Relaxed structures: amorphous Fe70B24Co6

A learned potential made each cell by melting and quenching, and DFT then relaxed it at 0 K.

A cell of the glass, with its volume free (24 B, 6 Co and 70 Fe atoms), relaxed in r2SCAN:
100
Lattice="10.0796 0 0 0 10.0796 0 0 0 10.0796" pbc="T T T"
Fe 0.72 1.156 0.002
Fe 4.274 7.422 0.132
Fe 6.627 4.064 0.199
B 10.042 3.199 0.299
Fe 2.918 5.406 0.573
Fe 0.235 7.172 0.577
Fe 2.271 8.756 0.609
Fe 7.939 6.269 0.765
B 0.261 9.228 0.789
Fe 3.087 1.087 0.969
Fe 7.143 0.376 1.155
B 9.223 0.407 1.189
Fe 4.336 3.348 1.209
B 6.575 2.45 1.446
B 4.07 9.133 1.508
Fe 5.412 5.827 1.561
Fe 1.539 3.195 1.833
Fe 8.544 8.455 1.759
Fe 9.254 4.669 1.988
Fe 5.059 0.955 2.144
Fe 9.144 2.318 2.128
Fe 5.868 8.312 2.056
Fe 1.045 0.535 2.271
Fe 1.256 5.825 2.405
B 9.459 6.725 2.553
Fe 3.405 7.302 2.634
Fe 6.904 4.199 2.667
Fe 1.003 8.255 2.76
Fe 3.29 4.745 3.079
Fe 7.507 6.573 3.11
Fe 3.11 9.796 3.211
B 6.584 10.006 3.245
Fe 8.879 0.088 3.309
Co 7.066 1.899 3.334
B 0.632 1.901 3.642
B 7.4 8.544 3.638
Co 2.789 2.107 3.679
Fe 5.348 6.135 3.884
Fe 0.531 3.879 4.022
Fe 4.947 3.35 4.082
B 8.387 3.588 4.052
Fe 5.127 8.648 4.325
Fe 9.398 8.061 4.407
Co 5.078 0.905 4.535
Fe 9.182 5.676 4.722
Fe 0.949 0.142 4.816
Fe 1.774 5.897 4.795
B 3.729 6.885 4.771
Fe 9.032 1.744 4.864
B 2.658 3.867 4.917
Fe 2.4 8.3 4.943
Fe 6.813 4.759 5.162
Fe 7.23 7.4 5.35
Fe 7.293 9.94 5.309
Fe 6.686 2.279 5.624
Fe 4.095 5.131 5.715
Fe 3.276 0.279 5.794
Co 1.304 2.561 5.773
Co 3.77 2.595 6.113
Fe 8.812 3.556 6.283
B 5.391 3.697 6.303
Fe 5.063 7.444 6.405
B 2.932 6.758 6.462
B 8.98 7.315 6.451
Co 0.904 7.404 6.606
B 1.583 9.249 6.583
B 9.82 1.537 6.674
Fe 9.458 9.415 6.718
B 5.698 5.276 7.029
Fe 5.445 0.162 7.14
Fe 7.752 5.789 7.064
Fe 2.22 4.715 7.195
Fe 0.008 5.345 7.159
Fe 1.623 0.935 7.533
Fe 7.85 1.163 7.47
B 2.449 2.778 7.629
Fe 7.216 8.517 7.576
Fe 6.816 3.463 7.811
Fe 3.271 8.687 7.841
Fe 4.059 6.159 8.147
Fe 0.264 2.973 8.187
B 9.765 0.868 8.279
Fe 4.413 3.81 8.288
Fe 3.806 1.431 8.393
B 5.248 8.038 8.413
Fe 9.101 7.181 8.614
Fe 1.862 6.776 8.711
Fe 0.871 9.028 8.696
Fe 6.322 6.096 8.897
B 6.815 0.18 9.056
Fe 8.655 4.511 9.084
B 2.591 0.095 9.248
Fe 8.754 9.563 9.402
Fe 2.25 3.055 9.639
Fe 5.744 1.859 9.689
Fe 8.356 1.962 9.771
Fe 0.749 4.993 9.821
Fe 4.828 9.708 9.757
B 4.776 5.111 9.879
Fe 6.765 8.231 9.945

A cell of the glass, with its volume free (24 B, 6 Co and 70 Fe atoms), relaxed in r2SCAN:
100
Lattice="10.0712 0 0 0 10.0712 0 0 0 10.0712" pbc="T T T"
Fe 2.24 9.274 0.32
B 0.035 9.268 0.434
B 3.899 4.267 0.526
Fe 8.814 7.353 0.567
Fe 4.637 0.689 0.736
Fe 6.954 9.338 0.691
Fe 8.922 1.119 0.842
B 0.993 3.924 1.038
B 7.653 3.026 1.163
Fe 5.525 3.247 1.15
Fe 5.077 5.87 1.191
B 3.274 7.591 1.172
Fe 2.407 5.491 1.348
B 2.658 0.93 1.363
Fe 2.834 2.882 1.507
Fe 7.583 5.25 1.461
Fe 1.123 7.556 1.62
B 7.055 7.311 1.819
Co 5.168 8.148 1.757
Co 0.827 0.251 1.955
Fe 9.964 5.477 2.078
Fe 6.984 1.431 2.389
Fe 9.499 3.062 2.382
Fe 9.208 8.756 2.404
B 5.329 9.961 2.462
Fe 3.093 9.371 2.67
Fe 4.507 1.831 2.858
Fe 4.136 4.581 2.866
Fe 3.357 6.97 3.136
Fe 6.401 3.941 3.247
B 1.534 6.008 3.228
Fe 1.577 3.974 3.271
Fe 7.041 8.941 3.257
Fe 2.01 1.608 3.388
B 8.446 4.648 3.38
Fe 9.286 0.82 3.519
Fe 5.904 6.411 3.537
Fe 8.317 6.727 3.645
B 5.793 0.507 3.957
Fe 0.568 7.434 4.319
Fe 4.908 8.531 4.263
B 7.477 0.78 4.399
Fe 8.199 2.852 4.417
Fe 3.693 3.166 4.672
Fe 3.81 0.471 4.835
Fe 1.075 10.005 4.836
Fe 10.023 4.957 4.861
Fe 0.329 2.459 5.042
Co 2.593 5.575 4.955
Fe 8.681 8.883 4.969
Fe 5.977 2.219 5.107
B 4.36 6.716 5.069
Fe 7.544 5.002 5.335
Fe 2.696 8.126 5.357
B 1.796 3.858 5.489
Co 5.168 4.917 5.577
Fe 6.814 7.421 5.736
Fe 6.364 9.778 5.731
B 9.095 6.752 5.757
Fe 2.305 1.894 6.078
Fe 8.687 1.058 6.16
B 8.862 3.322 6.289
B 2.544 9.959 6.464
Fe 0.183 8.788 6.703
Fe 4.471 1.54 6.928
Fe 0.946 6.448 6.873
Co 3.356 3.922 6.992
Co 3.651 6.444 6.96
Fe 4.504 9 6.968
B 8.003 9.25 6.97
Fe 6.668 3.352 7.105
Fe 0.732 0.983 7.419
Fe 0.764 3.623 7.388
Fe 8.808 4.984 7.494
Fe 6.721 0.925 7.621
Fe 6.464 5.908 7.574
B 2.271 5.31 7.936
Fe 8.582 7.341 7.873
Fe 2.373 8.419 7.851
B 2.444 2.418 8.098
Fe 8.791 2.368 8.241
B 4.897 7.192 8.32
Fe 6.504 8.722 8.286
Fe 3 0.511 8.548
B 5.134 0.354 8.769
Fe 4.558 5.059 8.795
Fe 8.857 9.917 8.774
B 0.915 9.769 8.953
Fe 4.404 2.583 9.147
Fe 0.491 7.824 9.118
Fe 2.281 3.956 9.401
Fe 6.892 4.179 9.394
B 8.297 5.743 9.389
Fe 2.776 6.726 9.399
Fe 0.49 5.559 9.451
Fe 4.416 8.616 9.659
Fe 6.795 1.664 9.791
Fe 6.562 6.936 9.772
Fe 1.072 1.823 9.852
Fe 9.238 3.721 10.058

A cell of the glass, with its volume free (24 B, 6 Co and 70 Fe atoms), relaxed in r2SCAN:
100
Lattice="10.0694 0 0 0 10.0694 0 0 0 10.0694" pbc="T T T"
Fe 5.56 1.222 0.195
Fe 9.211 2.751 0.24
Fe 6.949 3.223 0.279
Fe 1.438 1.996 0.485
B 0.546 8.272 0.553
Fe 4.346 9.296 0.61
Fe 5.795 7.235 0.763
B 3.661 7.424 0.835
B 4.888 3.246 1.01
Fe 9.959 6.328 1.09
Fe 2.749 4.048 1.313
B 7.69 1.443 1.454
B 8.436 4.828 1.594
Fe 6.892 9.424 1.615
Fe 3.666 1.617 1.679
Fe 1.851 10.032 1.778
Fe 6.264 4.793 1.915
Fe 9.797 1.289 2.008
Fe 7.853 6.856 1.99
Fe 1.921 7.729 2.017
Fe 0.317 4.004 2.129
B 5.003 0.205 2.267
B 1.606 5.751 2.253
Fe 3.801 5.957 2.293
Fe 9.617 8.889 2.368
Fe 8.162 3.097 2.49
Fe 6.044 1.941 2.635
Fe 4.081 8.443 2.819
Fe 4.2 3.39 3.158
Fe 1.879 2.113 3.278
Co 5.843 6.552 3.429
Fe 8.106 0.653 3.586
Fe 0.108 6.827 3.652
Fe 2.097 4.529 3.817
B 0.193 0.633 3.949
Fe 8.322 5.245 3.854
Fe 5.988 9.585 3.941
Fe 7.654 7.912 4.088
Fe 3.834 0.678 4.158
Fe 9.824 2.806 4.225
Fe 6.315 3.997 4.216
Fe 1.714 9.167 4.199
B 7.756 2.557 4.343
Fe 2.52 6.84 4.323
Fe 4.38 5.243 4.905
Fe 4.894 7.837 5.11
Fe 9.435 9.081 5.102
Fe 6.01 1.844 5.235
Fe 3.568 2.971 5.449
B 1.531 3.331 5.352
B 8.895 6.857 5.479
B 7.431 9.9 5.486
Fe 0.182 5.032 5.595
Fe 1.487 1.226 5.684
Fe 8.907 1.289 5.816
B 2.45 4.921 5.907
Fe 6.673 5.799 5.889
Fe 0.933 7.301 6.071
Fe 8.018 3.573 6.15
B 5.625 3.804 6.173
B 3.625 1.005 6.344
B 0.121 2.952 6.323
Fe 5.505 9.939 6.312
Fe 3.044 9.091 6.442
Co 7.164 8.058 6.474
Co 3.48 6.737 6.621
B 9.237 7.97 6.889
B 5.12 8.177 7.211
Fe 0.731 9.491 7.173
Co 4.76 2.307 7.423
Fe 1.901 3.361 7.481
Fe 4.149 4.664 7.498
Fe 8.578 6.153 7.481
Fe 8.39 9.699 7.615
Co 6.918 1.473 7.654
Fe 1.565 5.687 7.76
B 2.082 7.713 7.843
Fe 9.473 4.108 7.988
Fe 6.618 4.211 8.027
Fe 2.182 1.072 8.114
Fe 9.888 1.756 8.068
Fe 4.321 0.102 8.341
Fe 6.214 6.626 8.305
B 8.063 2.778 8.587
Co 0.206 7.68 8.65
Fe 4.007 7.491 8.817
Fe 6.289 9.029 8.927
B 2.781 4.679 9.13
B 9.89 5.804 9.128
B 5.293 3.217 9.197
Fe 3.421 2.757 9.45
Fe 2.197 8.963 9.48
Fe 7.934 0.728 9.692
Fe 0.083 0.009 9.752
Fe 0.914 4.186 9.79
Fe 7.758 5.566 9.845
Fe 8.324 8.114 9.932
B 3.111 0.731 9.988
Fe 4.748 5.154 9.976
Fe 2.008 6.479 10.03

A cell of the glass, with its volume free (24 B, 6 Co and 70 Fe atoms), relaxed in r2SCAN:
100
Lattice="10.0861 0 0 0 10.0861 0 0 0 10.0861" pbc="T T T"
Fe 9.045 4.872 0.228
Fe 2.831 5.34 0.23
Fe 3.497 2.745 0.365
Fe 7.207 3.147 0.385
B 1.863 9.177 0.526
Co 9.946 9.353 0.789
Fe 5.524 1.03 0.946
Fe 8.62 7.088 0.941
Fe 1.599 1.344 0.995
Fe 7.232 9.077 0.991
Fe 8.001 1.125 1.289
B 6.53 7.183 1.295
Fe 4.867 6.037 1.37
B 1.896 3.474 1.645
Fe 3.541 9.911 1.623
Fe 0.879 5.32 1.742
Fe 2.685 7.416 1.769
B 9.928 0.936 1.92
Fe 9.603 3.095 1.945
Fe 7.138 5.086 1.88
Fe 5.322 3.315 2.024
Fe 5.205 8.356 2.434
Co 0.253 7.427 2.544
Fe 3.218 4.766 2.606
Fe 1.488 9.589 2.638
Fe 3.02 2.089 2.83
Fe 9.124 9.326 3.022
B 8.718 1.379 3.147
Fe 6.95 9.951 3.159
B 5.259 5.121 3.252
Fe 7.358 7.17 3.251
Fe 9.213 5.431 3.402
Fe 4.807 0.685 3.502
B 3.441 8.855 3.516
Fe 6.806 2.233 3.628
Fe 1.269 3.75 3.709
B 1.927 7.953 3.727
Fe 0.684 1.328 3.776
Fe 3.746 6.767 3.916
Fe 1.441 6.061 4.208
Fe 8.931 3.151 4.264
Fe 4.564 3.322 4.401
Fe 6.93 4.662 4.445
B 3.05 4.75 4.683
Fe 2.807 0.384 4.791
B 6.511 0.546 4.999
Fe 0.151 8.352 5.001
Fe 5.164 8.778 4.984
Fe 7.622 8.642 5.123
Fe 8.644 0.801 5.171
B 6.905 6.642 5.251
Fe 5.098 5.724 5.445
B 0.477 2.324 5.507
Co 2.478 2.861 5.602
Fe 2.573 8.199 5.77
Fe 4.839 1.386 5.867
Co 0.32 4.413 5.88
Fe 8.839 6.371 5.895
B 8.38 4.309 5.976
B 0.802 6.443 6.095
Fe 0.902 0.273 6.249
Fe 6.975 2.58 6.277
B 9.099 2.753 6.294
B 4.318 7.333 6.333
Fe 2.743 5.733 6.457
Fe 4.792 3.798 6.889
Fe 6.646 0.061 6.971
Fe 6.329 7.495 7.012
Fe 6.826 5.134 7.098
Fe 8.913 8.826 7.129
Fe 2.884 1.327 7.328
Fe 4.46 9.208 7.406
Fe 8.989 1.081 7.507
B 2.387 9.344 7.5
Fe 0.788 2.603 7.581
Fe 0.909 7.767 7.61
Fe 0.583 5.277 8.033
Co 8.721 3.655 8.09
Fe 2.837 3.914 8.212
Fe 4.443 6.279 8.193
B 6.598 3.287 8.295
Fe 5.001 1.878 8.359
Fe 8.625 6.527 8.423
B 2.315 6.153 8.503
Fe 7.21 8.718 8.774
Fe 0.9 10.03 8.778
Fe 7.21 1.286 9.035
B 5.554 10.072 9.04
B 1.949 1.949 9.129
B 7.312 4.731 9.095
Fe 2.868 8.015 9.15
B 9.396 8.343 9.156
Fe 3.375 0.298 9.414
B 8.786 10.011 9.352
Co 6.506 6.473 9.532
Fe 5.193 4.332 9.586
Fe 9.653 1.848 9.782
Fe 1.024 3.683 9.892
Fe 0.811 7.078 9.993
Fe 5.003 8.33 10.079
